Relaxed point defects in Zn3BeO4 (Pmn21)

Each is one defect in a periodic cell, named by the atoms that it adds and removes. Nearby atoms may have rearranged, and its site needn't be the most stable one. Unless it was free, the lattice is the bulk crystal's, which may come from another functional.

One O vacancy (Be8O31Zn24, charge +2), relaxed in r2SCAN:
63
Lattice="6.1625 5.3504 -5.0109 6.1625 -5.3504 -5.0109 -6.1625 5.3504 -5.0109" pbc="T T T"
O 6.152 4.718 -13.067
Zn 4.598 3.564 -12.521
Zn 7.681 3.585 -12.521
O 6.171 0.934 -10.895
O 3.106 0.639 -10.563
O 9.234 0.629 -10.591
O 7.869 3.648 -10.563
O 1.699 3.67 -10.561
O 4.459 3.668 -10.562
O 3.087 5.992 -10.569
Zn 1.606 1.786 -10.46
O 1.702 9.006 -10.544
Zn 4.635 1.78 -10.045
Zn 7.717 1.756 -10.032
Be 3.089 4.437 -10.025
Zn 6.18 4.506 -10.008
Zn 1.553 7.109 -10.024
O 3.07 -0.942 -8.367
O 9.252 -0.926 -8.379
O 3.09 4.398 -8.381
O 4.833 1.747 -8.078
O 7.535 1.716 -8.064
O -0.037 4.712 -8.08
O 6.174 4.716 -8.059
O 1.377 7.045 -8.054
O 6.128 -0.622 -8.046
O -1.38 1.689 -8.047
O -1.367 7.058 -8.045
Zn 7.681 -1.705 -7.568
Zn 4.65 -1.819 -7.519
Zn 9.179 0.829 -7.519
Be 6.199 0.951 -7.515
Zn -1.539 3.584 -7.492
Zn 4.65 3.619 -7.5
Zn 7.69 3.595 -7.504
Zn 3.113 6.226 -7.545
Be -0.011 6.298 -7.515
Zn 3.46 0.632 -7.395
Be -0.373 0.712 -7.377
Zn 1.558 3.99 -7.373
O 6.136 -4.41 -5.866
O 0.009 0.947 -5.897
O 6.153 0.961 -5.881
O 4.445 -1.709 -5.559
O 3.084 0.647 -5.531
O -1.722 3.643 -5.533
O 1.688 3.637 -5.519
O 4.448 3.655 -5.541
Zn 4.585 -3.597 -5.015
Be 3.072 -0.953 -4.997
Zn 6.14 -0.809 -5.042
Zn 1.554 1.749 -4.992
Zn -1.565 1.762 -5.012
Zn 4.634 1.789 -4.983
Be -3.094 4.422 -5.004
Be 3.098 4.438 -4.996
Zn -0.05 4.548 -4.994
Zn 6.161 4.521 -5.027
O 3.086 -0.978 -3.371
O -1.348 1.687 -3.063
O 1.396 1.71 -2.998
Zn 3.128 0.778 -2.564
Be -0.003 0.904 -2.518

One Zn vacancy (Be8O32Zn23, charge -2), relaxed in r2SCAN:
63
Lattice="6.1625 5.3504 -5.0109 6.1625 -5.3504 -5.0109 -6.1625 5.3504 -5.0109" pbc="T T T"
O 6.167 4.711 -13.071
Zn 4.624 3.596 -12.533
Zn 7.713 3.597 -12.533
O 6.166 1.022 -10.844
O 3.07 0.611 -10.569
O 9.263 0.611 -10.567
O 1.904 3.555 -10.594
O 4.529 3.679 -10.562
O 7.801 3.679 -10.563
O 3.119 5.986 -10.57
O 1.721 8.948 -10.519
Zn 4.567 1.782 -10.055
Zn 7.764 1.784 -10.056
Zn 1.539 1.785 -10.028
Be 3.116 4.399 -10.037
Zn 6.165 4.568 -9.989
Zn 1.503 6.957 -10.005
O 3.107 -0.951 -8.377
O 9.228 -0.952 -8.376
O 3.137 4.411 -8.377
O 6.166 -0.623 -8.135
O -1.371 1.691 -8.05
O 4.767 1.713 -8.1
O 7.566 1.713 -8.1
O 1.378 1.692 -8.049
O 6.166 4.704 -8.017
O -1.381 7.054 -8.033
O 1.39 7.053 -8.03
O 0.008 4.736 -7.876
Zn -1.502 3.624 -7.628
Zn 1.517 3.622 -7.628
Zn 3.089 0.82 -7.529
Zn 9.243 0.82 -7.53
Be 0.004 0.928 -7.507
Be 6.169 0.941 -7.539
Zn 4.638 3.567 -7.464
Zn 7.696 3.567 -7.468
Zn 3.11 6.178 -7.521
Be 0.001 6.257 -7.475
Zn 4.694 -1.7 -7.427
Zn 7.639 -1.7 -7.428
O 6.167 1.065 -5.983
O 6.168 -4.436 -5.861
O 0.003 0.971 -5.866
O 4.266 -1.796 -5.583
O 3.051 0.633 -5.557
O -1.716 3.646 -5.583
O 1.727 3.647 -5.583
O 4.454 3.599 -5.503
Zn 0.005 4.542 -5.117
Zn 4.635 -3.566 -5.019
Be 3.056 -0.951 -5.023
Zn 4.667 1.608 -4.995
Zn -1.557 1.793 -5.006
Zn 1.562 1.792 -5.008
Be -3.072 4.403 -5.006
Be 3.082 4.403 -5.005
Zn 6.17 4.483 -5.026
O 3.037 -0.941 -3.367
O -1.355 1.72 -3.037
O 1.361 1.721 -3.039
Zn 3.061 0.828 -2.512
Be 0.003 0.93 -2.491

One interstitial O atom (Be8O33Zn24, charge -2), loosely relaxed in r2SCAN:
65
Lattice="6.1625 5.3504 -5.0109 6.1625 -5.3504 -5.0109 -6.1625 5.3504 -5.0109" pbc="T T T"
O 6.198 4.681 -13.011
Zn 4.644 3.55 -12.634
Zn 7.719 3.584 -12.481
Zn 3.083 6.172 -12.52
O 9.243 0.686 -10.586
O 1.713 3.709 -10.643
O 4.447 3.71 -10.646
O 3.081 6.066 -10.574
O 1.724 9.001 -10.563
O 7.843 3.556 -10.519
Zn 1.591 1.823 -10.115
Zn 4.57 1.822 -10.118
Be 3.081 4.49 -10.072
Zn 6.167 4.552 -10.056
Zn 7.659 1.677 -10.018
Zn 1.507 7.114 -10.036
Zn 0.116 9.974 -9.981
O 3.08 4.496 -8.475
O 3.079 -0.926 -8.395
O 9.241 -0.922 -8.345
O 1.191 1.686 -8.25
O 4.977 1.69 -8.255
O -1.388 7.017 -8.153
O -1.405 1.658 -8.05
O 0.048 4.681 -8.078
O 6.113 4.683 -8.077
O 1.367 7.069 -8.075
O 6.126 -0.668 -8.002
O 7.57 1.658 -8.049
Zn 7.677 -1.799 -7.618
Zn 3.076 0.819 -7.566
Be 6.174 0.916 -7.551
Be -0.014 6.259 -7.574
Zn 4.603 -1.762 -7.47
Be -0.012 0.915 -7.549
Zn 1.62 3.534 -7.463
Zn 4.543 3.534 -7.468
Zn -1.449 3.55 -7.514
Zn 7.609 3.55 -7.515
Zn 3.08 6.172 -7.545
O 3.086 2.459 -6.676
O -0.048 6.326 -5.953
O 0.043 0.983 -5.895
O 6.116 0.982 -5.897
O -1.726 3.651 -5.551
O -3.083 5.99 -5.647
O 4.479 -1.792 -5.508
O 3.075 0.397 -5.397
O 1.571 3.857 -5.371
O 4.589 3.859 -5.366
Zn 1.697 1.839 -5.193
Zn 4.46 1.837 -5.198
Zn 4.664 -3.672 -5.009
Zn 6.155 -0.797 -5.045
Zn -1.508 1.764 -5.023
Be -3.082 4.44 -5.05
Be 3.082 4.485 -4.978
Zn -0.116 4.624 -4.972
Be 3.079 -1.063 -4.924
O 3.08 -1.116 -3.287
O -1.37 1.721 -3.061
O 1.384 1.668 -3.138
Zn 3.079 0.75 -2.664
Be 0.012 0.91 -2.561
O 0.047 0.977 -0.94

One interstitial O atom (Be8O33Zn24, charge -1, atomic moments summing to 0.9 μB), loosely relaxed in r2SCAN:
65
Lattice="6.1625 5.3504 -5.0109 6.1625 -5.3504 -5.0109 -6.1625 5.3504 -5.0109" pbc="T T T"
O 6.182 4.692 -13.06
Zn 4.647 3.553 -12.597
Zn 7.705 3.586 -12.499
Zn 3.108 6.175 -12.541
O 3.07 0.642 -10.622
O 9.236 0.665 -10.585
O 1.71 3.69 -10.626
O 4.449 3.702 -10.629
O 3.085 6.052 -10.594
O 1.707 9.003 -10.567
O 7.844 3.572 -10.538
Zn 1.575 1.813 -10.084
Zn 4.576 1.814 -10.113
Be 3.078 4.486 -10.073
Zn 6.169 4.545 -10.059
Zn 7.664 1.693 -10.022
Zn 1.529 7.111 -10.042
Zn 0.07 9.932 -10.013
O 3.082 4.503 -8.471
O 3.081 -0.93 -8.384
O 9.253 -0.933 -8.361
O 1.296 1.684 -8.159
O 4.953 1.669 -8.233
O -1.363 1.675 -8.061
O 7.578 1.657 -8.054
O 0.032 4.693 -8.087
O 6.138 4.685 -8.078
O -1.391 7.023 -8.136
O 1.366 7.069 -8.079
O 6.136 -0.667 -8.005
Zn 7.681 -1.794 -7.597
Zn 3.125 0.815 -7.555
Zn 4.595 3.56 -7.558
Be -0.01 6.267 -7.567
Zn 4.616 -1.775 -7.485
Be 0.009 0.914 -7.535
Be 6.188 0.91 -7.546
Zn 7.645 3.55 -7.525
Zn -1.471 3.565 -7.519
Zn 1.585 3.602 -7.465
Zn 3.081 6.188 -7.547
O 3.117 2.531 -6.709
O 0.035 0.967 -5.892
O 6.127 0.98 -5.895
O -0.041 6.323 -5.945
O -1.745 3.649 -5.558
O 4.47 -1.767 -5.524
O 3.061 0.438 -5.467
O 1.555 3.806 -5.387
O 4.514 3.77 -5.448
Zn 6.16 -0.805 -5.051
Zn 1.645 1.822 -5.131
Zn 4.494 1.769 -5.132
Zn 4.634 -3.644 -5.014
Be 3.071 -1.038 -4.957
Zn -1.519 1.764 -5.024
Be -3.096 4.435 -5.037
Be 3.036 4.48 -4.978
Zn -0.132 4.616 -4.97
O 3.082 -1.063 -3.321
O -1.362 1.711 -3.059
O 1.387 1.668 -3.108
Zn 3.078 0.765 -2.602
Be 0.011 0.913 -2.54
O 0.027 0.959 -0.906

One interstitial Zn atom (Be8O32Zn25, charge +2), loosely relaxed in r2SCAN:
65
Lattice="6.1625 5.3504 -5.0109 6.1625 -5.3504 -5.0109 -6.1625 5.3504 -5.0109" pbc="T T T"
O 6.195 4.683 -13.103
Zn 4.622 3.591 -12.526
Zn 3.101 6.173 -12.525
Zn 7.69 3.442 -12.371
O 6.167 0.958 -10.885
O 1.701 3.858 -10.661
O 9.254 0.621 -10.586
O 4.449 3.677 -10.565
O 3.119 6.064 -10.56
O 3.043 0.635 -10.514
O 7.864 3.62 -10.471
O 1.687 9.045 -10.519
Zn 1.559 2.066 -10.26
Zn 4.624 1.78 -10.055
Zn 7.724 1.703 -9.978
Be 3.095 4.516 -10.046
Zn 6.161 4.523 -9.989
Zn 1.557 7.103 -10.023
Zn 1.534 -0.003 -9.154
O 9.281 -0.929 -8.419
O 3.044 4.414 -8.421
O 3.073 -0.966 -8.349
O 6.125 -0.617 -8.069
O 1.415 1.674 -8.104
O 4.816 1.703 -8.096
O 0.002 4.704 -8.064
O 1.37 7.021 -8.063
O -1.354 1.687 -8.047
O 7.555 1.693 -8.022
O 6.153 4.707 -7.999
O -1.379 7.051 -8.013
Zn 7.691 -1.685 -7.628
Zn 4.583 3.575 -7.632
Zn 4.669 -1.772 -7.469
Be -0.052 0.946 -7.451
Be 6.176 0.94 -7.513
Zn -1.5 3.573 -7.546
Zn 1.525 3.603 -7.516
Zn 7.693 3.575 -7.527
Zn 3.088 6.163 -7.539
Be 0.001 6.255 -7.504
Zn 3.236 0.862 -7.384
O 0.022 0.925 -5.856
O 6.139 1.007 -5.877
O 6.217 -4.436 -5.796
O 4.284 3.53 -5.649
O -1.653 3.61 -5.569
O 4.453 -1.712 -5.515
O 3.059 0.611 -5.493
O 1.656 3.633 -5.549
Zn 5.892 4.382 -5.286
Be -2.927 4.33 -5.079
Zn 4.594 -3.606 -4.997
Be 3.077 -0.948 -4.953
Zn 6.122 -0.747 -5.014
Zn -1.504 1.742 -4.958
Zn 1.546 1.759 -4.972
Be 3.021 4.413 -5.04
Zn 0 4.555 -5.026
Zn 4.592 1.712 -4.945
O 3.088 -0.957 -3.32
O -1.351 1.701 -2.99
O 1.379 1.723 -2.983
Zn 3.08 0.814 -2.52
Be 0.015 0.925 -2.478

One interstitial Be atom (Be9O32Zn24, charge +2), loosely relaxed in r2SCAN:
65
Lattice="6.1625 5.3504 -5.0109 6.1625 -5.3504 -5.0109 -6.1625 5.3504 -5.0109" pbc="T T T"
O 6.315 4.721 -13.127
Zn 4.641 3.585 -12.558
Zn 3.1 6.159 -12.539
Zn 7.697 3.281 -12.339
O 9.245 0.627 -10.59
O 3.059 0.654 -10.571
O 1.693 3.717 -10.61
O 4.468 3.667 -10.611
O 3.096 6 -10.579
O 1.683 9.021 -10.557
O 7.846 3.631 -10.483
Zn 1.56 1.863 -10.208
Zn 4.623 1.765 -10.101
Be 3.083 4.443 -10.061
Zn 1.553 7.099 -10.089
Zn 7.719 1.693 -9.967
Zn 6.137 4.548 -10.01
O 9.28 -0.946 -8.415
Be 1.538 0.011 -8.413
O 3.076 4.349 -8.425
O 2.863 -0.809 -8.343
O 6.116 -0.624 -8.088
O 1.451 1.54 -8.116
O -1.37 1.715 -8.062
O 4.885 1.753 -8.136
O -0.009 4.642 -8.07
O 6.164 4.749 -8.05
O 1.382 6.942 -8.12
O 7.574 1.696 -8.023
O -1.347 7.045 -8.029
Zn 7.683 -1.697 -7.576
Zn 4.648 3.617 -7.57
Zn 4.608 -1.733 -7.539
Be 6.204 0.935 -7.532
Be -0.106 0.99 -7.45
Zn -1.558 3.6 -7.485
Zn 1.542 3.571 -7.549
Zn 7.688 3.598 -7.543
Zn 3.1 6.097 -7.546
Be 0.007 6.204 -7.527
Zn 3.391 0.942 -7.333
O 6.144 -4.387 -5.863
O -0.015 0.966 -5.876
O 6.133 0.953 -5.898
O 0.026 6.286 -5.898
O 4.415 -1.684 -5.583
O 1.693 3.63 -5.588
O 4.414 3.607 -5.595
O 3.069 0.653 -5.488
O -1.741 3.663 -5.5
Zn 6.078 4.488 -5.201
Be -3.095 4.439 -5.087
Zn 4.578 -3.57 -5.029
Be 3.075 -0.927 -4.975
Zn 6.131 -0.809 -5.037
Zn -1.573 1.764 -4.996
Zn 1.529 1.773 -4.977
Zn 4.639 1.759 -4.954
Be 3.069 4.418 -5.044
Zn 0 4.527 -5.047
O 3.083 -0.939 -3.35
O -1.408 1.736 -3.034
O 1.362 1.739 -3.018
Zn 3.072 0.837 -2.543
Be -0.014 0.963 -2.502

O in place of one Zn atom (Be8O33Zn23, charge +2), loosely relaxed in r2SCAN:
64
Lattice="6.1625 5.3504 -5.0109 6.1625 -5.3504 -5.0109 -6.1625 5.3504 -5.0109" pbc="T T T"
O 6.165 4.737 -13.1
Zn 4.641 3.662 -12.521
Zn 7.687 3.661 -12.521
O 3.068 0.622 -10.565
O 9.261 0.622 -10.565
O 1.957 3.544 -10.637
O 4.525 3.647 -10.556
O 7.808 3.645 -10.556
O 3.098 5.99 -10.591
O 1.693 8.942 -10.564
Zn 4.587 1.757 -10.082
Zn 7.741 1.755 -10.082
Zn 1.541 1.77 -10.047
Be 3.147 4.429 -10.027
Zn 6.168 4.585 -10.003
Zn 1.677 7.112 -9.931
O 0.004 4.73 -9.708
O 3.093 -0.96 -8.401
O 9.235 -0.959 -8.401
O 3.102 4.431 -8.388
O 0.002 4.812 -8.202
O 6.164 -0.668 -8.106
O -1.374 1.71 -8.079
O 1.376 1.712 -8.08
O 4.815 1.672 -8.047
O 7.511 1.673 -8.047
O 6.164 4.722 -8.046
O -1.392 7.099 -7.994
O 1.395 7.098 -7.994
Be 6.163 0.887 -7.889
Zn 3.073 0.81 -7.554
Zn 9.253 0.81 -7.552
Zn -1.597 3.563 -7.569
Zn 1.6 3.564 -7.568
Zn 4.639 -1.734 -7.483
Zn 7.691 -1.733 -7.483
Be 0.002 0.943 -7.529
Zn 4.652 3.593 -7.524
Zn 7.675 3.593 -7.523
Zn 3.127 6.188 -7.512
Be 0.002 6.446 -7.477
O 6.164 -4.403 -5.88
O 0.003 0.968 -5.896
O 0.001 6.252 -5.881
O 4.21 -1.807 -5.626
O 3.069 0.639 -5.58
O -1.712 3.65 -5.615
O 4.475 3.591 -5.553
O 1.717 3.65 -5.615
O 6.166 0.603 -5.269
Zn 0.002 4.454 -5.084
Zn 4.625 -3.581 -5.037
Be 3.021 -0.921 -5.015
Zn -1.533 1.768 -5.021
Zn 1.539 1.769 -5.021
Be -3.085 4.416 -5.025
Be 3.091 4.415 -5.025
Zn 6.165 4.531 -5.04
Zn 4.491 1.76 -4.922
O 3.063 -0.92 -3.377
O -1.361 1.728 -3.061
O 1.365 1.729 -3.061
Zn 3.038 0.838 -2.501
Be 0.002 0.94 -2.507

O in place of one Zn atom (Be8O33Zn23, charge -2), relaxed in r2SCAN:
64
Lattice="6.1625 5.3504 -5.0109 6.1625 -5.3504 -5.0109 -6.1625 5.3504 -5.0109" pbc="T T T"
O 6.159 4.71 -13.063
Zn 4.61 3.595 -12.522
Zn 7.696 3.603 -12.543
Zn 3.05 6.154 -12.494
O 6.169 1.166 -10.791
O 3.057 0.63 -10.565
O 9.276 0.636 -10.558
O 1.966 3.559 -10.608
O 4.537 3.699 -10.561
O 7.78 3.715 -10.578
O 3.113 5.994 -10.53
O 1.732 8.934 -10.521
Zn 1.5 1.819 -10.042
Zn 4.529 1.814 -10.023
Zn 7.795 1.822 -10.019
Be 3.142 4.416 -10.025
Zn 6.146 4.589 -9.987
Zn 1.489 6.954 -10.003
Zn 0.034 9.792 -10.02
O 3.078 -0.93 -8.389
O 9.227 -0.946 -8.364
O 3.156 4.415 -8.365
O 6.173 -0.597 -8.186
O 1.352 1.697 -8.057
O 4.746 1.721 -8.076
O 7.568 1.728 -8.081
O -1.405 1.644 -7.977
O 6.185 4.696 -8.028
O -1.366 7.045 -8.029
O 1.4 7.063 -8.024
Zn -1.422 3.638 -7.859
Zn 4.703 -1.711 -7.619
Zn 1.575 3.598 -7.598
O 0.079 4.757 -7.581
Zn 3.066 0.831 -7.529
Be -0.009 0.923 -7.481
Be 6.156 0.951 -7.543
Zn 7.725 3.58 -7.461
Zn 3.119 6.186 -7.522
Zn 7.616 -1.669 -7.421
Zn 4.661 3.577 -7.449
Be 0.027 6.317 -7.405
O 6.156 1.067 -5.982
O 4.056 -1.796 -5.751
O 0.024 0.986 -5.848
O 3.033 0.684 -5.555
O -1.73 3.672 -5.598
O 1.758 3.663 -5.561
O 4.463 3.612 -5.49
Zn -0.002 4.598 -5.265
Zn -1.557 1.829 -5.064
Be 2.928 -0.852 -5.027
Zn 4.668 1.628 -4.993
Zn 1.546 1.838 -4.97
Be -3.068 4.413 -5.029
Be 3.086 4.41 -4.985
Zn 4.702 -3.724 -4.941
O 5.345 -1.784 -4.948
O 3.037 -0.912 -3.409
O -1.343 1.711 -3.055
O 1.364 1.732 -3.016
Zn 3.067 0.838 -2.495
Be 0.019 0.914 -2.497
O 0.037 0.845 -0.871

O in place of one Zn atom (Be8O33Zn23, charge -4), loosely relaxed in r2SCAN:
64
Lattice="6.1625 5.3504 -5.0109 6.1625 -5.3504 -5.0109 -6.1625 5.3504 -5.0109" pbc="T T T"
O 6.167 4.73 -13.075
Zn 4.631 3.571 -12.61
Zn 7.706 3.568 -12.614
O 6.166 1.183 -10.782
O 2.078 3.411 -10.674
O 4.582 3.753 -10.627
O 7.745 3.753 -10.629
O 3.088 5.957 -10.575
O 1.759 9.009 -10.443
Zn 4.491 1.858 -10.178
Zn 7.841 1.859 -10.178
Be 3.175 4.362 -10.064
Zn 1.529 1.73 -10.024
Zn 6.165 4.601 -9.953
Zn 1.273 6.516 -10.021
O -0.02 5.155 -9.789
O 3.178 4.358 -8.389
O 3.123 -0.934 -8.35
O 9.211 -0.934 -8.347
O 4.669 1.698 -8.266
O 7.659 1.697 -8.262
O 6.167 -0.55 -8.105
O -1.363 1.699 -8.049
O 1.369 1.701 -8.047
O 6.165 4.68 -7.997
O -1.403 7.012 -7.99
O 1.405 7.01 -7.994
Be 6.163 1.1 -7.715
Zn -1.533 3.638 -7.638
Zn 1.545 3.636 -7.625
Zn 3.135 6.141 -7.552
Zn 3.085 0.826 -7.532
Zn 9.246 0.827 -7.531
Be 0.003 0.93 -7.496
Zn 4.716 -1.681 -7.428
Zn 7.617 -1.683 -7.43
Be 0.002 6.244 -7.41
Zn 4.691 3.445 -7.339
Zn 7.641 3.447 -7.34
O 0.008 4.648 -7.28
O 6.17 1.921 -6.365
O -0.001 1.005 -5.857
O 4.084 -1.949 -5.667
O 3.072 0.607 -5.567
O -3.097 5.942 -5.588
O 3.1 5.937 -5.589
O -1.75 3.623 -5.526
O 1.757 3.618 -5.522
O 4.409 3.653 -5.428
Zn 0.003 4.602 -5.186
Be 2.993 -0.99 -5.057
Zn 4.637 -3.626 -5.015
Zn 4.877 1.197 -5.015
Zn -1.601 1.788 -5.008
Zn 1.598 1.782 -5.006
Be -3.071 4.399 -4.984
Be 3.077 4.396 -4.981
Zn 6.166 4.379 -5.04
O 2.99 -0.993 -3.382
O -1.338 1.711 -3.042
O 1.344 1.71 -3.04
Zn 3.033 0.787 -2.541
Be 0.002 0.897 -2.488
O 0.004 0.886 -0.85

O in place of one Zn atom (Be8O33Zn23, charge +1, atomic moments summing to 0.9 μB), loosely relaxed in r2SCAN:
64
Lattice="6.1625 5.3504 -5.0109 6.1625 -5.3504 -5.0109 -6.1625 5.3504 -5.0109" pbc="T T T"
O 6.164 4.732 -13.092
Zn 4.629 3.66 -12.509
Zn 7.699 3.66 -12.508
O 3.07 0.615 -10.567
O 9.259 0.615 -10.567
O 1.956 3.53 -10.642
O 3.102 5.984 -10.594
O 1.697 8.943 -10.564
O 4.531 3.652 -10.539
O 7.8 3.651 -10.539
Zn 4.58 1.757 -10.084
Zn 7.75 1.757 -10.081
Zn 1.533 1.763 -10.042
Be 3.14 4.416 -10.035
Zn 6.166 4.583 -10.004
Zn 1.679 7.106 -9.928
O 0.003 4.773 -9.709
O 3.097 -0.958 -8.407
O 9.231 -0.957 -8.408
O 3.105 4.431 -8.39
O 0.003 4.814 -8.154
O 6.164 -0.656 -8.11
O -1.373 1.713 -8.072
O 1.376 1.712 -8.072
O 4.813 1.68 -8.05
O 7.514 1.68 -8.048
O 6.164 4.714 -8.042
O -1.396 7.101 -7.987
O 1.4 7.101 -7.987
Be 6.163 0.889 -7.873
Zn 3.073 0.804 -7.552
Zn 9.254 0.804 -7.552
Zn -1.583 3.58 -7.582
Zn 1.587 3.578 -7.584
Zn 4.646 -1.74 -7.487
Zn 7.683 -1.74 -7.486
Be 0.002 0.938 -7.532
Zn 4.646 3.594 -7.522
Zn 7.682 3.595 -7.522
Zn 3.128 6.191 -7.512
Be 0.002 6.435 -7.483
O 0.002 0.966 -5.9
O 0.003 6.258 -5.877
O 4.212 -1.82 -5.631
O 3.064 0.634 -5.583
O -1.708 3.645 -5.617
O 1.714 3.644 -5.619
O 4.47 3.592 -5.553
O 6.165 0.676 -5.307
Zn 0.003 4.46 -5.079
Zn 4.634 -3.588 -5.031
Be 3.027 -0.934 -5.023
Zn -1.536 1.766 -5.028
Zn 1.541 1.765 -5.027
Be -3.079 4.416 -5.026
Be 3.084 4.415 -5.027
Zn 6.164 4.525 -5.032
Zn 4.489 1.755 -4.919
O 3.061 -0.919 -3.378
O -1.358 1.72 -3.069
O 1.362 1.72 -3.069
Zn 3.038 0.841 -2.501
Be 0.002 0.935 -2.514
O 0.002 0.933 -0.877

O in place of one Zn atom (Be8O33Zn23, charge -1, atomic moments summing to 0.9 μB), loosely relaxed in r2SCAN:
64
Lattice="6.1625 5.3504 -5.0109 6.1625 -5.3504 -5.0109 -6.1625 5.3504 -5.0109" pbc="T T T"
O 6.162 4.717 -13.064
Zn 4.609 3.608 -12.524
Zn 7.688 3.595 -12.546
O 6.17 1.112 -10.832
O 3.074 0.611 -10.573
O 9.263 0.666 -10.567
O 1.948 3.564 -10.597
O 4.55 3.691 -10.561
O 7.861 3.704 -10.576
O 3.11 5.986 -10.539
O 1.747 8.927 -10.525
Zn 1.547 1.8 -10.044
Zn 4.548 1.801 -10.036
Zn 7.757 1.818 -10.013
Be 3.142 4.405 -10.024
Zn 6.177 4.563 -9.994
Zn 1.481 6.939 -10.004
Zn 0.054 9.767 -10.016
O 3.078 -0.925 -8.372
O 9.228 -0.937 -8.382
O 3.145 4.413 -8.368
O 6.205 -0.591 -8.183
O 1.346 1.703 -8.064
O 4.75 1.714 -8.084
O 7.554 1.733 -8.077
O -1.408 1.66 -7.969
O 6.189 4.702 -8.034
O -1.387 7.068 -8.034
O 1.387 7.062 -8.034
O 0.015 4.761 -7.752
Zn 4.727 -1.727 -7.746
Zn -1.493 3.622 -7.62
Zn 1.517 3.624 -7.641
Zn 9.182 0.798 -7.479
Be 0.01 0.921 -7.472
Zn 3.06 0.852 -7.524
Be 6.149 0.953 -7.528
Zn 4.658 3.574 -7.465
Zn 7.711 3.582 -7.462
Zn 3.088 6.178 -7.537
Be -0.001 6.306 -7.454
Zn 7.641 -1.679 -7.419
O 6.141 1.024 -5.967
O 4.251 -1.51 -5.763
O 0.026 0.973 -5.845
O -1.7 3.654 -5.55
O 1.751 3.689 -5.602
O 3.019 0.717 -5.543
O 4.466 3.639 -5.509
Zn 0.03 4.601 -5.203
O 5.26 -1.905 -4.962
Be 2.92 -0.782 -4.976
Zn 4.665 1.668 -4.995
Zn -1.556 1.779 -5.035
Zn 1.532 1.872 -4.978
Be -3.071 4.412 -5.013
Be 3.083 4.413 -5.003
Zn 4.703 -3.892 -4.871
O 3.056 -0.92 -3.39
O -1.356 1.704 -3.027
O 1.354 1.735 -3.02
Be 0.02 0.912 -2.491
Zn 3.062 0.854 -2.504
O 0.046 0.856 -0.854

O in place of one Zn atom (Be8O33Zn23, charge -3, atomic moments summing to 0.9 μB), loosely relaxed in r2SCAN:
64
Lattice="6.1625 5.3504 -5.0109 6.1625 -5.3504 -5.0109 -6.1625 5.3504 -5.0109" pbc="T T T"
O 6.164 4.713 -13.087
Zn 4.617 3.604 -12.57
Zn 7.711 3.603 -12.572
O 6.166 1.079 -10.801
O 2.002 3.45 -10.644
O 4.559 3.727 -10.599
O 7.771 3.727 -10.6
O 3.081 5.962 -10.578
O 1.758 8.946 -10.463
Zn 4.512 1.822 -10.177
Zn 7.82 1.822 -10.177
Be 3.141 4.368 -10.052
Zn 1.532 1.729 -10.022
Zn 6.166 4.576 -9.953
Zn 1.383 6.783 -9.99
O -0.002 5.372 -9.707
O 3.124 -0.948 -8.364
O 9.205 -0.948 -8.364
O 3.162 4.369 -8.383
O 4.689 1.699 -8.26
O 7.638 1.698 -8.262
O 6.164 -0.572 -8.098
O -1.372 1.676 -8.046
O 1.374 1.677 -8.046
O 6.165 4.665 -7.992
O -1.409 7.046 -7.96
O 1.411 7.044 -7.962
Be 6.164 1.064 -7.711
Zn -1.561 3.593 -7.598
Zn 1.564 3.593 -7.598
Zn 3.1 0.815 -7.537
Zn 9.227 0.815 -7.538
Be 0.002 0.913 -7.505
O 0.002 4.651 -7.547
Zn 3.134 6.145 -7.546
Zn 4.706 -1.707 -7.438
Zn 7.623 -1.708 -7.438
Zn 4.669 3.466 -7.392
Zn 7.659 3.464 -7.391
Be 0.001 6.251 -7.436
O 6.164 1.771 -6.319
O 0.002 0.971 -5.865
O 4.165 -1.901 -5.633
O 3.084 0.612 -5.566
O -3.106 5.924 -5.586
O 3.112 5.924 -5.586
O -1.718 3.622 -5.543
O 1.724 3.621 -5.544
O 4.41 3.595 -5.451
Zn 0.004 4.57 -5.161
Zn 4.638 -3.622 -5.011
Be 3.026 -0.982 -5.041
Zn 4.781 1.438 -4.979
Zn -1.581 1.765 -5.016
Zn 1.584 1.764 -5.016
Be -3.068 4.386 -4.991
Be 3.073 4.386 -4.991
Zn 6.165 4.394 -5.047
O 3.004 -0.983 -3.372
O -1.34 1.699 -3.049
O 1.344 1.699 -3.048
Zn 3.034 0.792 -2.535
Be 0.002 0.891 -2.49
O 0.004 0.872 -0.85
